Relaxed point defects in Ba2SbInTe5 (Cmc21)

Each is one defect in a periodic cell, named by the atoms that it adds and removes. Nearby atoms may have rearranged, and its site needn't be the most stable one. Unless it was free, the lattice is the bulk crystal's, which may come from another functional.

One interstitial H atom (Ba12HIn6Sb6Te30, charge +1), loosely relaxed in r2SCAN+rVV10:
55
Lattice="-6.8641 -10.2084 0 6.8641 -10.2084 0 0 0 13.9824" pbc="T T T"
Te 0.052 -14.49 0.207
Te 2.238 -4.452 0.277
Te -2.249 -4.442 0.276
H -0.236 -13.045 1.032
Te 2.299 -11.155 1.806
Te -2.285 -11.149 1.804
Te 0.003 -0.955 1.77
Sb -0.017 -4.407 2.214
Sb -2.484 -14.639 2.401
Sb 2.447 -14.588 2.386
Te 4.56 -7.257 2.59
Te -4.569 -7.221 2.576
Te 0.003 -7.244 2.579
In -4.587 -11.477 3.396
In 0.006 -11.496 3.439
In 4.592 -11.476 3.408
Te 0.004 -14.168 4.452
Te -2.328 -3.966 4.477
Te 2.36 -3.964 4.468
Ba 0.004 -17.791 5.269
Ba -2.292 -7.612 5.253
Ba 2.286 -7.617 5.264
Te -4.578 -10.155 5.805
Te 0 -10.136 5.831
Te 4.587 -10.147 5.814
Ba -2.271 -12.544 6.972
Ba 2.281 -12.544 6.97
Ba 0.002 -2.299 6.992
Te -2.291 -16.009 7.309
Te 2.305 -16.007 7.31
Te 0.008 -5.769 7.283
Te 0.013 -19.452 8.791
Te -2.291 -9.254 8.799
Te 2.303 -9.264 8.798
Sb 0.009 -16.027 9.304
Sb -2.27 -5.824 9.285
Sb 2.29 -5.831 9.289
Te -4.589 -13.18 9.54
Te 4.6 -13.174 9.533
Te 0 -13.174 9.557
In -4.576 -8.886 10.413
In 0.004 -8.914 10.401
In 4.59 -8.889 10.402
Te -2.256 -16.456 11.507
Te 2.266 -16.448 11.518
Te 0.007 -6.266 11.477
Ba 2.343 -12.774 12.128
Ba -2.331 -12.811 12.151
Ba 0.002 -2.603 12.185
Te -4.594 -10.275 12.801
Te -0.009 -10.309 12.785
Te 4.597 -10.268 12.796
Ba -0.005 -18.106 13.977
Ba -2.28 -7.912 13.956
Ba 2.276 -7.916 13.95

One interstitial H atom (Ba12HIn6Sb6Te30, charge -1), loosely relaxed in r2SCAN+rVV10:
55
Lattice="-6.8641 -10.2084 0 6.8641 -10.2084 0 0 0 13.9824" pbc="T T T"
Te -0.004 -14.666 0.341
Te -2.342 -4.458 0.344
Te 2.331 -4.453 0.342
Te -2.299 -11.2 1.805
Te 2.289 -11.197 1.806
Te -0.004 -0.971 1.776
Sb -2.295 -14.616 2.308
Sb 2.286 -14.614 2.31
Sb -0.006 -4.379 2.312
Te -4.61 -7.258 2.632
Te 4.609 -7.262 2.629
Te 0 -7.239 2.567
In -4.598 -11.536 3.411
In -0.008 -11.546 3.418
In 4.585 -11.532 3.41
Te -2.237 -3.961 4.499
Te 2.23 -3.967 4.497
Te -0.006 -14.16 4.56
Ba -2.246 -7.68 5.209
Ba 2.245 -7.681 5.211
Ba -0.002 -17.706 5.366
Te 0 -10.205 5.83
Te -4.606 -10.148 5.8
Te 4.605 -10.148 5.803
Ba -2.34 -12.559 6.997
Ba 2.339 -12.566 6.993
Ba -0.001 -2.37 7.008
H 0.006 -15.556 7.081
Te -2.688 -16.022 7.351
Te 2.694 -16.034 7.359
Te 0.001 -5.853 7.372
Te 0.005 -19.488 8.745
Sb 0.011 -15.954 8.826
Te 2.278 -9.259 8.837
Te -2.27 -9.25 8.837
Sb -2.194 -5.881 9.421
Sb 2.208 -5.881 9.417
Te -0.002 -13.154 9.486
Te -4.622 -13.206 9.629
Te 4.615 -13.205 9.628
In -4.605 -8.838 10.395
In 4.609 -8.846 10.393
In 0.004 -8.914 10.481
Te -2.312 -16.506 11.577
Te 2.324 -16.502 11.585
Te 0.006 -6.336 11.725
Ba -2.284 -12.884 12.199
Ba 2.281 -12.881 12.199
Ba -0.004 -2.662 12.297
Te -4.587 -10.325 12.744
Te 4.576 -10.324 12.747
Te -0.005 -10.36 12.834
Ba 0.001 -18.129 13.943
Ba -2.321 -7.938 13.978
Ba 2.322 -7.933 13.978
